Relaxed surfaces of BaNa2Cu4O8 (Immm)

Miller indices refer to the conventional cell with roughly a = 3.7 Å, b = 5.3 Å, c = 22.2 Å. A slab's termination, or an adsorbate's site, needn't be the most stable one. Unless it was free, the lattice is the bulk crystal's, which may come from another functional.

A (103) slab (4 Ba, 16 Cu, 8 Na and 32 O atoms), relaxed in r2SCAN:
60
Lattice="5.3249 0 0 -2.6624 12.3992 0 0 0 27.7936" pbc="T T F"
O -1.348 10.472 8.247
O 1.348 10.472 8.247
Na 2.662 2.101 8.26
Cu 0 11.584 8.662
Cu 2.662 11.645 8.662
Ba 2.662 8.369 8.948
O 1.309 3.735 9.002
O 4.015 3.735 9.002
O 1.361 0.371 9.11
O 3.964 0.371 9.11
Cu 0 4.932 9.348
Cu 2.662 4.88 9.343
O 1.359 6.085 9.713
O 3.966 6.085 9.713
Na 0 2.023 10.043
Na 2.662 0.409 11.271
O -1.376 8.85 11.327
O 1.376 8.85 11.327
Cu 0 9.918 11.836
Cu 2.662 9.993 11.892
O 1.291 2.069 12.155
O 4.034 2.069 12.155
Ba 2.662 6.566 12.214
O -1.288 11.061 12.407
O 1.288 11.061 12.407
Cu 2.662 3.152 12.646
Cu 0 3.225 12.69
O 1.372 4.305 13.178
O 3.953 4.305 13.178
Na 0 0.335 13.286
Na 0 11.146 14.507
O -1.372 7.176 14.615
O 1.372 7.176 14.615
Cu 0 8.256 15.104
Cu 2.662 8.33 15.148
O 1.288 0.42 15.387
O 4.037 0.42 15.387
Ba 2.662 4.915 15.579
O -1.291 9.412 15.639
O 1.291 9.412 15.639
Cu 2.662 1.488 15.902
Cu 0 1.563 15.957
O 1.376 2.631 16.467
O 3.949 2.631 16.467
Na 2.662 11.072 16.523
Na 0 9.459 17.751
O 1.359 5.396 18.081
O 3.966 5.396 18.081
Cu 0 6.549 18.446
Cu 2.662 6.601 18.45
O -1.361 11.111 18.684
O 1.361 11.111 18.684
Ba 2.662 3.112 18.846
O -1.309 7.746 18.791
O 1.309 7.746 18.791
Cu 0 12.236 19.132
Cu 2.662 12.296 19.132
O 1.348 1.009 19.547
O 3.977 1.009 19.547
Na 2.662 9.38 19.534

A (123) slab (5 Ba, 20 Cu, 10 Na and 40 O atoms), relaxed in r2SCAN with the first 31 atoms held:
75
Lattice="9.1321 0 0 -0.0457 11.5458 0 0 0 27.2791" pbc="T T F"
Ba 4.566 10.634 11.564
Cu 3.059 7.551 11.788
Cu 7.625 7.632 11.812
O 6.872 0.658 11.99
O 2.352 0.64 12.052
Na 6.118 5.127 12.205
O 3.859 6.096 12.523
O 8.378 6.114 12.459
O 2.305 3.019 12.68
O 6.919 3 12.744
Na 0.046 3.987 12.998
O 3.812 8.475 13.152
O 8.425 8.457 13.213
Cu 7.671 1.483 13.392
Cu 3.105 1.563 13.415
Ba 1.552 10.026 13.64
Cu 0.046 6.943 13.864
Cu 4.612 7.024 13.887
O 8.47 0.032 14.127
O 3.858 0.05 14.066
Na 3.105 4.52 14.281
O 5.364 5.506 14.535
O 0.846 5.488 14.599
O 3.905 2.392 14.82
O 8.423 2.411 14.756
Na 6.164 3.379 15.074
O 0.799 7.867 15.227
O 5.411 7.849 15.289
Cu 4.657 0.875 15.468
Cu 0.091 0.955 15.491
Ba 7.671 9.418 15.715
O 7.993 1.744 8.264
Na 6.162 5.376 8.814
O 4.751 7.041 8.827
O 7.975 4.067 8.867
Cu 6.733 2.729 9.102
Cu 0.037 2.732 9.231
O 4.733 9.362 9.306
Cu 3.455 8.076 9.565
O 0.97 1.279 9.803
O 5.82 1.267 9.764
Cu 5.9 8.07 9.792
Ba 8.028 11.195 9.802
Na 0.123 5.716 10.192
O 5.659 3.65 10.33
O 2.469 6.694 10.281
O 1.087 3.637 10.433
O 6.983 6.729 10.39
Na 3.301 4.569 10.76
O 2.506 9.035 10.891
O 6.885 9.089 10.973
Cu 1.678 2.118 11.227
Cu 6.169 2.17 11.297
Cu 6.113 6.337 15.982
Cu 1.472 6.389 16.052
O 5.352 10.963 16.306
O 0.599 11.018 16.388
Na 8.982 3.938 16.52
O 2.064 4.87 16.846
O 5.3 1.778 16.889
O 6.624 4.857 16.949
O 0.682 1.813 16.998
Na 3.028 2.79 17.087
Cu 6.383 0.437 17.487
O 2.181 7.228 17.476
O 6.463 7.239 17.515
Ba 4.209 8.858 17.477
Cu 8.828 0.43 17.714
Cu 3.113 5.774 18.048
O 7.504 10.69 17.973
Cu 5.55 5.778 18.177
O 4.307 4.439 18.412
O 7.531 1.466 18.452
Na 6.12 3.131 18.465
O 4.289 6.762 19.015

A (001) slab (1 Ba, 4 Cu, 2 Na and 8 O atoms), relaxed in r2SCAN:
15
Lattice="3.7095 0 0 0 5.3249 0 0 0 26.009" pbc="T T F"
Na 0 0 8.159
O 1.855 1.271 8.916
O 1.855 4.054 8.916
Cu 1.855 2.662 10.086
Cu 1.855 0 10.211
O 1.855 1.385 11.375
O 1.855 3.94 11.375
Ba 0 2.662 13.004
O 1.855 1.385 14.634
O 1.855 3.94 14.634
Cu 1.855 0 15.798
Cu 1.855 2.662 15.923
O 1.855 1.271 17.093
O 1.855 4.054 17.093
Na 0 0 17.85
